Relaxed structures from a DFT study of Zr in place of Hf at the 180° domain wall on (010) in polar orthorhombic (Pca21) Hf0.5Zr0.5O2

They can include metastable forms and reference structures, such as a clean host or a free molecule. Learned potentials proposed many of the starting structures, and made any amorphous part.

The defect with the wall at one place (Hf27O112Zr29), relaxed in r2SCAN+rVV10:
168
Lattice="5.0629 5.2509 0 -5.0629 5.2509 0 0.001 0.0001 35.2089" pbc="T T T"
O -1.268 1.373 0.226
O -3.815 6.505 0.229
O 1.247 6.505 0.229
O -1.268 6.624 0.226
Hf 0.025 2.804 1.159
Zr -2.508 5.074 1.165
Zr 2.555 5.074 1.164
Hf 0.025 8.055 1.159
O 1.903 3.27 2.11
O -0.619 4.559 2.138
O 1.904 8.521 2.11
O -0.618 9.81 2.138
O -0.607 1.932 2.885
O -3.151 5.899 2.91
O 1.911 5.899 2.909
O -0.607 7.183 2.884
Hf 0.044 0.173 3.862
Hf 0.045 5.424 3.861
Zr -2.487 7.704 3.855
Zr 2.576 7.704 3.855
O -1.214 3.862 4.817
O -3.76 4.011 4.814
O 1.302 4.011 4.814
O -1.214 9.113 4.817
O 1.303 1.385 5.237
O -1.213 6.487 5.234
O 3.849 6.487 5.234
O 1.303 6.636 5.237
Hf 0.045 2.798 6.188
Zr -2.487 5.079 6.196
Zr 2.576 5.079 6.196
Hf 0.045 8.049 6.189
O -3.151 3.274 7.142
O 1.912 3.274 7.142
O -0.607 4.557 7.167
O -0.607 9.809 7.167
O -0.617 1.934 7.913
O -3.158 5.896 7.941
O 1.905 5.896 7.941
O -0.617 7.185 7.913
Hf 0.026 0.179 8.891
Hf 0.026 5.43 8.892
Zr -2.507 7.701 8.886
Zr 2.556 7.701 8.886
O 1.249 3.881 9.823
O -1.267 3.999 9.826
O 3.796 3.999 9.826
O 1.249 9.132 9.823
O 1.278 1.373 10.27
O -1.238 6.507 10.272
O 3.825 6.506 10.272
O 1.278 6.625 10.27
Hf -0.015 2.804 11.203
Zr -2.545 5.076 11.208
Zr 2.518 5.075 11.208
Hf -0.015 8.055 11.202
O -1.892 3.272 12.156
O 0.63 4.558 12.184
O -1.892 8.523 12.156
O 0.631 9.808 12.185
O 0.617 1.931 12.927
O 0.617 7.182 12.927
O -1.901 5.901 12.951
O 3.162 5.901 12.951
Hf -0.038 0.172 13.905
Hf -0.038 5.423 13.905
Zr -2.57 7.706 13.898
Zr 2.493 7.707 13.898
O 1.22 3.857 14.869
O -1.296 4.017 14.867
O 3.767 4.017 14.867
O 1.22 9.108 14.869
O -1.296 1.394 15.277
O -3.842 6.48 15.274
O 1.221 6.48 15.275
O -1.296 6.645 15.277
Hf -0.034 2.794 16.238
Zr -2.566 5.084 16.245
Zr 2.497 5.085 16.245
Hf -0.034 8.046 16.238
O -1.872 3.292 17.214
O 0.649 4.537 17.24
O -1.872 8.543 17.214
O 0.648 9.789 17.24
O 0.646 1.913 17.939
O 0.647 7.164 17.938
O -1.874 5.917 17.965
O 3.189 5.916 17.965
Hf -0.036 0.168 18.941
Hf -0.036 5.42 18.938
Zr -2.569 7.711 18.932
Zr 2.495 7.71 18.932
O 1.219 3.851 19.911
O -1.297 4.024 19.907
O 3.765 4.023 19.909
O 1.22 9.102 19.908
O -1.298 1.399 20.31
O -3.844 6.476 20.307
O 1.217 6.477 20.306
O -1.298 6.651 20.309
Hf -0.036 2.796 21.276
Zr -2.564 5.085 21.282
Zr 2.493 5.085 21.284
Hf -0.035 8.042 21.275
O -1.87 3.295 22.256
O 0.645 4.541 22.278
O -1.864 8.55 22.26
O 0.655 9.788 22.272
O 0.652 1.921 22.975
O -1.877 5.92 23.004
O 3.175 5.924 23.003
O 0.643 7.167 22.98
Zr -0.033 0.162 23.977
Hf -0.038 5.419 23.981
Zr -2.567 7.713 23.976
Zr 2.493 7.711 23.975
O 1.214 3.851 24.951
O -1.3 4.025 24.951
O 3.757 4.019 24.96
O 1.221 9.092 24.964
O 1.214 6.472 25.348
O -1.299 6.648 25.35
O -1.306 1.403 25.357
O -3.843 6.482 25.356
Hf -0.037 2.793 26.32
Zr -2.569 5.083 26.33
Zr 2.491 5.086 26.329
Hf -0.039 8.04 26.324
O -1.872 3.294 27.299
O 0.646 4.537 27.323
O -1.875 8.542 27.3
O 0.645 9.788 27.322
O 0.647 1.912 28.022
O -1.872 5.917 28.047
O 3.19 5.917 28.047
O 0.65 7.161 28.021
Hf -0.034 0.168 29.022
Hf -0.034 5.418 29.023
Zr -2.567 7.709 29.016
Zr 2.498 7.708 29.016
O 1.221 3.854 29.987
O -1.296 4.018 29.984
O 3.768 4.019 29.985
O 1.221 9.105 29.985
O -1.296 1.39 30.395
O -3.843 6.481 30.393
O 1.22 6.482 30.393
O -1.296 6.641 30.395
Hf -0.038 2.797 31.356
Zr -2.57 5.08 31.361
Zr 2.493 5.08 31.362
Hf -0.038 8.048 31.355
O -1.902 3.274 32.309
O 0.618 4.556 32.334
O -1.902 8.525 32.309
O 0.618 9.807 32.334
O 0.63 1.932 33.077
O -1.892 5.897 33.104
O 3.171 5.897 33.105
O 0.63 7.182 33.076
Hf -0.015 0.178 34.057
Hf -0.016 5.429 34.057
Zr -2.545 7.7 34.051
Zr 2.517 7.7 34.051
O -1.239 3.881 34.988
O -3.786 3.998 34.991
O 1.277 3.998 34.991
O -1.239 9.132 34.988

The defect with the wall at one place (Hf27O112Zr29), relaxed in r2SCAN+rVV10:
168
Lattice="5.0629 5.2509 0 -5.0629 5.2509 0 0.001 0.0001 35.2089" pbc="T T T"
O -1.216 1.369 0.22
O -3.763 6.503 0.223
O 1.3 6.503 0.223
O -1.216 6.62 0.22
Hf 0.077 2.8 1.153
Zr -2.457 5.071 1.159
Zr 2.606 5.071 1.159
Hf 0.077 8.051 1.153
O -3.11 3.268 2.106
O 1.952 3.268 2.107
O -0.57 4.553 2.135
O -0.57 9.804 2.135
O -0.557 1.927 2.877
O -3.101 5.896 2.901
O 1.962 5.896 2.901
O -0.557 7.178 2.877
Zr -2.433 7.702 3.848
Zr 2.63 7.702 3.848
Hf 0.098 0.168 3.855
Hf 0.098 5.419 3.855
O -1.16 3.853 4.818
O -3.707 4.013 4.815
O 1.356 4.013 4.816
O -1.16 9.105 4.817
O -1.161 1.226 5.224
O -1.161 6.476 5.224
O -3.707 6.641 5.226
O 1.356 6.641 5.226
Hf 0.094 2.791 6.186
Zr -2.438 5.081 6.194
Zr 2.625 5.08 6.194
Hf 0.094 8.042 6.187
O -3.131 3.289 7.162
O 1.932 3.289 7.163
O -0.59 4.534 7.189
O -0.589 9.786 7.188
O -0.586 1.91 7.887
O -3.129 5.914 7.914
O 1.933 5.914 7.913
O -0.586 7.161 7.886
Hf 0.095 0.165 8.888
Hf 0.095 5.417 8.886
Zr -2.435 7.708 8.881
Zr 2.629 7.708 8.88
O -1.159 3.849 9.859
O -3.705 4.021 9.857
O 1.357 4.022 9.855
O -1.16 9.099 9.855
O -1.159 1.223 10.254
O -1.157 6.474 10.255
O -3.705 6.648 10.257
O 1.358 6.649 10.256
Hf 0.098 2.794 11.224
Zr -2.433 5.083 11.231
Zr 2.624 5.085 11.231
Hf 0.097 8.041 11.223
O -3.136 3.299 12.208
O 1.932 3.294 12.204
O -0.586 4.541 12.226
O -0.595 9.788 12.218
O -0.593 1.92 12.919
O -0.58 7.167 12.927
O -3.116 5.923 12.95
O 1.937 5.919 12.952
Zr 0.094 0.162 13.925
Hf 0.099 5.418 13.928
Zr -2.431 7.71 13.923
Zr 2.63 7.713 13.924
O -1.153 3.851 14.899
O -3.695 4.02 14.908
O 1.362 4.026 14.899
O -1.159 9.092 14.911
O -1.157 1.231 15.302
O -1.151 6.473 15.296
O 1.362 6.648 15.299
O -3.695 6.655 15.303
Hf 0.102 2.795 16.268
Zr -2.428 5.086 16.278
Zr 2.631 5.085 16.278
Hf 0.103 8.041 16.272
O -3.124 3.292 17.248
O 1.936 3.296 17.247
O -0.583 4.539 17.27
O -0.582 9.79 17.271
O -0.582 1.914 17.97
O -3.127 5.919 17.996
O 1.935 5.92 17.996
O -0.585 7.163 17.969
Hf 0.098 0.17 18.971
Hf 0.098 5.42 18.972
Zr -2.434 7.711 18.965
Zr 2.631 7.711 18.966
O -1.156 3.857 19.936
O -3.703 4.021 19.933
O 1.36 4.021 19.934
O -1.157 9.107 19.935
O -1.155 1.233 20.342
O -1.155 6.484 20.342
O -3.702 6.644 20.344
O 1.361 6.644 20.344
Hf 0.103 2.799 21.305
Zr -2.429 5.083 21.312
Zr 2.634 5.083 21.312
Hf 0.102 8.05 21.305
O -3.097 3.277 22.258
O 1.965 3.277 22.259
O -0.553 4.558 22.284
O -0.553 9.809 22.284
O -0.566 1.934 23.027
O -0.566 7.185 23.026
O -3.107 5.899 23.055
O 1.956 5.899 23.055
Hf 0.079 0.18 24.008
Hf 0.08 5.431 24.008
Zr -2.453 7.702 24.002
Zr 2.609 7.703 24.002
O 1.302 3.882 24.938
O -1.213 4 24.942
O 3.85 4 24.942
O 1.302 9.133 24.938
O -1.185 1.256 25.388
O -1.185 6.507 25.388
O -3.732 6.625 25.386
O 1.331 6.625 25.386
Hf 0.039 2.805 26.319
Zr -2.492 5.075 26.325
Zr 2.571 5.075 26.325
Hf 0.039 8.056 26.319
O -1.84 3.27 27.27
O -4.382 4.559 27.299
O 0.681 4.559 27.299
O -1.84 8.521 27.27
O 0.671 1.932 28.044
O 0.671 7.183 28.044
O -1.849 5.899 28.069
O 3.214 5.899 28.069
Hf 0.018 0.172 29.022
Hf 0.018 5.423 29.022
Zr -2.512 7.704 29.015
Zr 2.55 7.704 29.015
O 1.277 3.86 29.977
O -1.24 4.01 29.975
O 3.823 4.01 29.975
O 1.277 9.111 29.977
O -1.239 1.384 30.397
O -3.786 6.486 30.394
O 1.277 6.486 30.394
O -1.24 6.635 30.397
Hf 0.019 2.796 31.349
Hf 0.018 8.047 31.349
Zr -2.514 5.077 31.355
Zr 2.549 5.077 31.355
O -1.849 3.271 32.302
O 0.669 4.555 32.327
O -1.849 8.522 32.302
O 0.669 9.806 32.327
O 0.681 1.931 33.073
O -1.842 5.893 33.1
O 3.221 5.893 33.1
O 0.681 7.182 33.073
Zr -2.493 7.697 34.046
Zr 2.57 7.697 34.046
Hf 0.037 0.176 34.052
Hf 0.036 5.427 34.052
O -1.186 3.877 34.982
O -3.734 3.995 34.985
O 1.329 3.995 34.985
O -1.186 9.128 34.982

The defect with the wall at one place (Hf27O112Zr29), relaxed in r2SCAN+rVV10:
168
Lattice="5.0629 5.2509 0 -5.0629 5.2509 0 0.001 0.0001 35.2089" pbc="T T T"
O -1.269 1.372 0.225
O -3.816 6.504 0.227
O 1.247 6.504 0.227
O -1.268 6.623 0.225
Hf 0.025 2.803 1.157
Zr -2.508 5.072 1.163
Zr 2.555 5.072 1.163
Hf 0.025 8.053 1.157
O 1.903 3.268 2.109
O -0.619 4.557 2.137
O 1.904 8.519 2.108
O -0.619 9.808 2.137
O -0.607 1.93 2.883
O -3.151 5.897 2.908
O 1.911 5.897 2.908
O -0.607 7.181 2.883
Hf 0.044 0.171 3.86
Hf 0.044 5.422 3.86
Zr -2.487 7.702 3.853
Zr 2.576 7.702 3.853
O -1.214 3.86 4.815
O -3.761 4.008 4.812
O 1.302 4.008 4.812
O -1.214 9.111 4.815
O 1.302 1.383 5.235
O -1.214 6.485 5.232
O 3.849 6.485 5.232
O 1.302 6.634 5.235
Hf 0.044 2.796 6.187
Zr -2.487 5.077 6.194
Zr 2.576 5.077 6.194
Hf 0.044 8.047 6.187
O -3.151 3.271 7.14
O 1.912 3.271 7.14
O -0.607 4.556 7.165
O -0.607 9.807 7.164
O -0.618 1.931 7.911
O -3.159 5.894 7.939
O 1.904 5.893 7.939
O -0.618 7.182 7.911
Hf 0.026 0.177 8.889
Hf 0.026 5.428 8.889
Zr -2.507 7.698 8.884
Zr 2.555 7.698 8.884
O 1.249 3.879 9.82
O -1.267 3.997 9.823
O 3.796 3.997 9.823
O 1.249 9.13 9.82
O 1.277 1.371 10.267
O -1.238 6.505 10.27
O 3.825 6.504 10.27
O 1.277 6.622 10.267
Hf -0.016 2.802 11.2
Zr -2.545 5.074 11.206
Zr 2.518 5.074 11.206
Hf -0.015 8.054 11.2
O -1.892 3.27 12.153
O 0.631 4.556 12.182
O -1.892 8.521 12.153
O 0.63 9.807 12.182
O 0.617 1.93 12.925
O -1.9 5.899 12.949
O 3.162 5.898 12.95
O 0.617 7.18 12.924
Hf -0.037 0.17 13.904
Hf -0.037 5.422 13.902
Zr -2.57 7.705 13.896
Zr 2.494 7.705 13.896
O 1.222 3.857 14.867
O -1.294 4.015 14.863
O 3.768 4.014 14.865
O 1.222 9.107 14.864
O -1.295 1.392 15.276
O -3.841 6.479 15.273
O 1.221 6.48 15.273
O -1.295 6.644 15.275
Hf -0.034 2.795 16.236
Zr -2.561 5.083 16.243
Zr 2.496 5.082 16.243
Hf -0.033 8.042 16.235
O -1.87 3.293 17.215
O 0.646 4.542 17.237
O -1.865 8.548 17.219
O 0.656 9.788 17.23
O 0.652 1.921 17.936
O 0.64 7.169 17.942
O -1.879 5.917 17.967
O 3.174 5.921 17.965
Zr -0.034 0.161 18.938
Hf -0.039 5.417 18.941
Zr -2.568 7.712 18.936
Zr 2.492 7.71 18.936
O 1.215 3.85 19.912
O -1.3 4.025 19.913
O 3.757 4.019 19.923
O 1.221 9.091 19.925
O -1.306 1.403 20.317
O -3.843 6.48 20.316
O 1.214 6.471 20.309
O -1.3 6.648 20.312
Hf -0.038 2.792 21.282
Zr -2.569 5.083 21.292
Zr 2.49 5.086 21.291
Hf -0.04 8.039 21.286
O -1.871 3.294 22.263
O 0.647 4.534 22.286
O -1.872 8.543 22.265
O 0.648 9.785 22.288
O 0.647 1.909 22.982
O -1.871 5.918 23.007
O 3.19 5.918 23.008
O 0.65 7.159 22.981
Hf -0.039 0.166 23.984
Hf -0.038 5.416 23.985
Zr -2.571 7.709 23.978
Zr 2.494 7.71 23.978
O 1.216 3.848 24.955
O -1.3 4.023 24.954
O 3.763 4.024 24.955
O 1.216 9.099 24.955
O -1.3 1.398 25.353
O -3.847 6.473 25.351
O 1.216 6.474 25.351
O -1.3 6.648 25.353
Hf -0.038 2.791 26.321
Zr -2.571 5.083 26.329
Zr 2.492 5.083 26.329
Hf -0.038 8.042 26.321
O -1.875 3.289 27.297
O 0.645 4.536 27.323
O -1.875 8.54 27.296
O 0.645 9.786 27.323
O 0.648 1.91 28.021
O -1.873 5.915 28.047
O 3.19 5.915 28.047
O 0.648 7.161 28.02
Hf -0.035 0.167 29.023
Hf -0.035 5.418 29.022
Zr -2.567 7.707 29.015
Zr 2.496 7.707 29.015
O 1.22 3.852 29.986
O -1.296 4.017 29.983
O 3.767 4.017 29.983
O 1.22 9.103 29.986
O -1.297 1.389 30.394
O -3.844 6.48 30.392
O 1.219 6.481 30.392
O -1.297 6.64 30.394
Hf -0.039 2.795 31.354
Zr -2.57 5.079 31.361
Zr 2.492 5.079 31.361
Hf -0.039 8.046 31.355
O -1.902 3.273 32.308
O 0.617 4.555 32.333
O -1.902 8.524 32.308
O 0.617 9.806 32.333
O 0.63 1.93 33.075
O -1.892 5.895 33.103
O 3.17 5.895 33.103
O 0.63 7.181 33.075
Hf -0.016 0.177 34.056
Hf -0.016 5.428 34.056
Zr -2.546 7.698 34.05
Zr 2.517 7.699 34.05
O -1.239 3.879 34.986
O -3.786 3.997 34.989
O 1.277 3.997 34.99
O -1.239 9.13 34.987

The defect with the wall at one place (Hf27O112Zr29), relaxed in r2SCAN+rVV10:
168
Lattice="5.0629 5.2509 0 -5.0629 5.2509 0 0.001 0.0001 35.2089" pbc="T T T"
O -1.269 1.371 0.224
O -3.817 6.504 0.227
O 1.246 6.504 0.227
O -1.269 6.622 0.224
Hf 0.024 2.802 1.157
Zr -2.509 5.073 1.163
Zr 2.554 5.073 1.163
Hf 0.024 8.053 1.157
O 1.9 3.269 2.111
O -0.622 4.555 2.139
O 1.901 8.52 2.111
O -0.622 9.806 2.139
O -0.609 1.929 2.881
O -3.152 5.898 2.906
O 1.91 5.898 2.906
O -0.609 7.18 2.881
Hf 0.046 0.17 3.86
Hf 0.046 5.421 3.859
Zr -2.485 7.704 3.853
Zr 2.578 7.703 3.853
O -1.212 3.855 4.822
O -3.758 4.014 4.819
O 1.304 4.013 4.82
O -1.212 9.106 4.821
O 1.304 1.391 5.231
O -1.212 6.478 5.229
O 3.851 6.478 5.229
O 1.304 6.642 5.231
Hf 0.043 2.792 6.191
Zr -2.489 5.081 6.198
Zr 2.574 5.081 6.198
Hf 0.043 8.043 6.191
O 1.884 3.288 7.164
O -0.636 4.537 7.19
O 1.884 8.539 7.164
O -0.636 9.788 7.19
O -0.636 1.912 7.893
O -3.179 5.913 7.92
O 1.884 5.913 7.92
O -0.636 7.163 7.893
Hf 0.043 0.167 8.892
Hf 0.043 5.417 8.892
Zr -2.488 7.707 8.886
Zr 2.575 7.707 8.885
O -1.213 3.853 9.855
O -3.759 4.016 9.852
O 1.304 4.016 9.852
O -1.212 9.104 9.855
O 1.305 1.389 10.264
O -1.211 6.481 10.262
O 3.852 6.481 10.262
O 1.305 6.64 10.264
Hf 0.046 2.795 11.224
Zr -2.485 5.079 11.231
Zr 2.578 5.079 11.231
Hf 0.047 8.047 11.224
O -3.151 3.272 12.177
O 1.91 3.273 12.178
O -0.608 4.555 12.203
O -0.608 9.806 12.204
O -0.62 1.93 12.946
O -0.621 7.181 12.945
O -3.161 5.896 12.974
O 1.901 5.896 12.974
Hf 0.026 0.177 13.928
Hf 0.026 5.429 13.925
Zr -2.508 7.7 13.921
Zr 2.556 7.699 13.921
O 1.25 3.881 14.86
O -1.265 3.998 14.861
O 3.797 3.996 14.862
O 1.251 9.131 14.856
O 1.278 1.373 15.305
O -1.237 6.507 15.308
O 3.825 6.505 15.309
O 1.278 6.623 15.304
Hf -0.015 2.806 16.238
Zr -2.541 5.075 16.245
Zr 2.516 5.075 16.246
Hf -0.014 8.052 16.237
O -1.889 3.274 17.196
O 0.628 4.562 17.219
O -1.886 8.529 17.2
O 0.637 9.81 17.211
O 0.623 1.941 17.963
O -1.906 5.901 17.992
O 3.146 5.905 17.991
O 0.611 7.188 17.968
Zr -0.033 0.166 18.943
Hf -0.039 5.422 18.946
Zr -2.568 7.709 18.942
Zr 2.492 7.706 18.941
O 1.218 3.858 19.91
O -1.297 4.018 19.91
O 3.761 4.012 19.919
O 1.224 9.099 19.922
O -1.302 1.398 20.325
O -3.839 6.486 20.324
O 1.218 6.477 20.316
O -1.296 6.643 20.32
Hf -0.035 2.794 21.283
Zr -2.566 5.082 21.292
Zr 2.494 5.084 21.291
Hf -0.036 8.041 21.286
O -1.871 3.293 22.262
O 0.647 4.536 22.285
O -1.873 8.542 22.263
O 0.647 9.787 22.286
O 0.644 1.912 22.985
O -1.874 5.917 23.01
O 3.187 5.916 23.011
O 0.647 7.161 22.985
Hf -0.038 0.166 23.985
Hf -0.037 5.417 23.986
Zr -2.57 7.709 23.979
Zr 2.495 7.709 23.979
O 1.217 3.849 24.955
O -1.299 4.023 24.954
O 3.764 4.023 24.955
O 1.217 9.099 24.955
O -1.299 1.397 25.354
O -3.846 6.474 25.353
O 1.217 6.474 25.352
O -1.299 6.647 25.354
Hf -0.037 2.791 26.322
Zr -2.57 5.083 26.329
Zr 2.493 5.083 26.329
Hf -0.037 8.042 26.322
O -1.875 3.289 27.297
O 0.645 4.536 27.323
O -1.875 8.54 27.297
O 0.645 9.787 27.323
O 0.647 1.91 28.021
O -1.873 5.915 28.048
O 3.19 5.915 28.048
O 0.647 7.161 28.021
Hf -0.035 0.167 29.023
Hf -0.035 5.418 29.023
Zr -2.567 7.707 29.016
Zr 2.496 7.707 29.016
O 1.22 3.852 29.986
O -1.297 4.017 29.984
O 3.766 4.017 29.984
O 1.22 9.103 29.986
O -1.297 1.389 30.394
O -3.844 6.48 30.392
O 1.219 6.48 30.392
O -1.297 6.64 30.394
Hf -0.039 2.795 31.355
Zr -2.571 5.079 31.361
Zr 2.492 5.079 31.361
Hf -0.039 8.046 31.355
O -1.903 3.273 32.309
O 0.616 4.554 32.334
O -1.903 8.524 32.309
O 0.616 9.805 32.334
O 0.629 1.93 33.075
O -1.893 5.895 33.103
O 3.17 5.895 33.103
O 0.629 7.181 33.075
Hf -0.017 0.177 34.056
Hf -0.017 5.428 34.057
Zr -2.547 7.698 34.05
Zr 2.516 7.698 34.051
O -1.239 3.879 34.987
O -3.786 3.997 34.99
O 1.277 3.997 34.99
O -1.239 9.13 34.987

The defect with the wall at one place (Hf27O112Zr29), relaxed in r2SCAN+rVV10:
168
Lattice="5.0629 5.2509 0 -5.0629 5.2509 0 0.001 0.0001 35.2089" pbc="T T T"
O -1.216 1.372 0.219
O -3.763 6.505 0.222
O 1.3 6.505 0.222
O -1.216 6.623 0.219
Hf 0.077 2.803 1.152
Zr -2.456 5.074 1.158
Zr 2.607 5.074 1.158
Hf 0.077 8.053 1.152
O -3.11 3.27 2.106
O 1.953 3.27 2.106
O -0.569 4.556 2.134
O -0.569 9.807 2.134
O -0.556 1.929 2.876
O -3.1 5.898 2.901
O 1.963 5.898 2.901
O -0.556 7.18 2.876
Zr -2.432 7.704 3.848
Zr 2.631 7.704 3.848
Hf 0.099 0.17 3.855
Hf 0.1 5.421 3.854
O -1.159 3.855 4.818
O -3.705 4.015 4.816
O 1.357 4.015 4.816
O -1.159 9.106 4.818
O -1.159 1.227 5.224
O -1.159 6.478 5.224
O -3.706 6.642 5.226
O 1.357 6.642 5.226
Hf 0.095 2.791 6.186
Zr -2.436 5.082 6.194
Zr 2.627 5.081 6.194
Hf 0.095 8.042 6.187
O -3.129 3.289 7.163
O 1.934 3.289 7.163
O -0.587 4.535 7.189
O -0.586 9.786 7.189
O -0.585 1.91 7.888
O -3.128 5.914 7.914
O 1.935 5.914 7.914
O -0.585 7.161 7.888
Hf 0.098 0.165 8.888
Hf 0.098 5.416 8.888
Zr -2.433 7.707 8.881
Zr 2.63 7.707 8.882
O -1.157 3.847 9.859
O -3.704 4.021 9.857
O 1.359 4.021 9.857
O -1.157 9.098 9.858
O -1.157 1.222 10.256
O -1.157 6.473 10.255
O -3.704 6.646 10.257
O 1.359 6.646 10.257
Hf 0.098 2.79 11.226
Zr -2.434 5.082 11.232
Zr 2.63 5.082 11.233
Hf 0.098 8.041 11.225
O -3.127 3.287 12.2
O 1.936 3.288 12.2
O -0.586 4.535 12.227
O -0.584 9.787 12.227
O -0.586 1.909 12.926
O -0.587 7.16 12.924
O -3.129 5.913 12.953
O 1.934 5.914 12.952
Hf 0.095 0.165 13.929
Hf 0.095 5.418 13.925
Zr -2.436 7.706 13.921
Zr 2.628 7.707 13.92
O -1.16 3.853 14.892
O -3.706 4.015 14.89
O 1.356 4.016 14.888
O -1.16 9.103 14.889
O -1.158 1.229 15.299
O -1.157 6.481 15.297
O -3.704 6.639 15.301
O 1.358 6.64 15.3
Hf 0.101 2.797 16.26
Zr -2.429 5.078 16.269
Zr 2.626 5.079 16.266
Hf 0.1 8.044 16.26
O -3.105 3.279 17.223
O 1.963 3.275 17.218
O -0.553 4.559 17.238
O -0.564 9.807 17.232
O -0.572 1.942 17.983
O -3.093 5.902 18.013
O 1.959 5.897 18.013
O -0.561 7.188 17.987
Zr 0.074 0.175 18.961
Hf 0.079 5.428 18.968
Zr -2.453 7.702 18.964
Zr 2.606 7.7 18.965
O 1.301 3.883 19.899
O -1.213 3.999 19.902
O 3.846 3.992 19.912
O 1.308 9.122 19.914
O -1.183 6.506 20.348
O 1.33 6.618 20.347
O -1.188 1.261 20.354
O -3.726 6.629 20.353
Hf 0.04 2.805 21.282
Zr -2.49 5.075 21.288
Zr 2.57 5.075 21.29
Hf 0.04 8.052 21.284
O -1.834 3.274 22.237
O -1.835 8.524 22.241
O -4.377 4.556 22.266
O 0.687 4.556 22.265
O 0.671 1.931 23.007
O -1.845 5.901 23.03
O 3.216 5.901 23.031
O 0.675 7.18 23.007
Hf 0.018 0.171 23.985
Hf 0.018 5.423 23.986
Zr -2.514 7.706 23.978
Zr 2.551 7.707 23.978
O 1.275 3.857 24.947
O -1.24 4.016 24.946
O 3.822 4.016 24.946
O 1.276 9.108 24.947
O -1.24 1.393 25.357
O -3.787 6.48 25.355
O 1.277 6.481 25.355
O -1.24 6.643 25.357
Hf 0.021 2.794 26.316
Zr -2.511 5.083 26.323
Zr 2.552 5.083 26.323
Hf 0.021 8.045 26.316
O -1.82 3.289 27.29
O -4.363 4.539 27.316
O 0.7 4.539 27.316
O -1.821 8.54 27.29
O 0.699 1.913 28.018
O -1.821 5.915 28.045
O 3.242 5.915 28.045
O 0.7 7.164 28.018
Hf 0.02 0.169 29.017
Hf 0.02 5.42 29.017
Zr -2.512 7.708 29.01
Zr 2.551 7.708 29.01
O 1.275 3.854 29.98
O -1.241 4.018 29.978
O 3.822 4.018 29.978
O 1.275 9.106 29.98
O -1.242 1.39 30.389
O -3.788 6.482 30.387
O 1.274 6.482 30.387
O -1.242 6.641 30.389
Hf 0.016 2.797 31.349
Hf 0.016 8.048 31.349
Zr -2.515 5.08 31.355
Zr 2.547 5.08 31.355
O -1.848 3.274 32.303
O -4.392 4.556 32.328
O 0.671 4.556 32.328
O -1.848 8.525 32.303
O 0.684 1.931 33.07
O -1.839 5.896 33.098
O 3.224 5.897 33.098
O 0.684 7.182 33.07
Zr -2.493 7.699 34.044
Zr 2.57 7.7 34.045
Hf 0.037 0.178 34.051
Hf 0.037 5.429 34.051
O -1.186 3.88 34.982
O -3.733 3.997 34.985
O 1.33 3.997 34.985
O -1.186 9.131 34.982
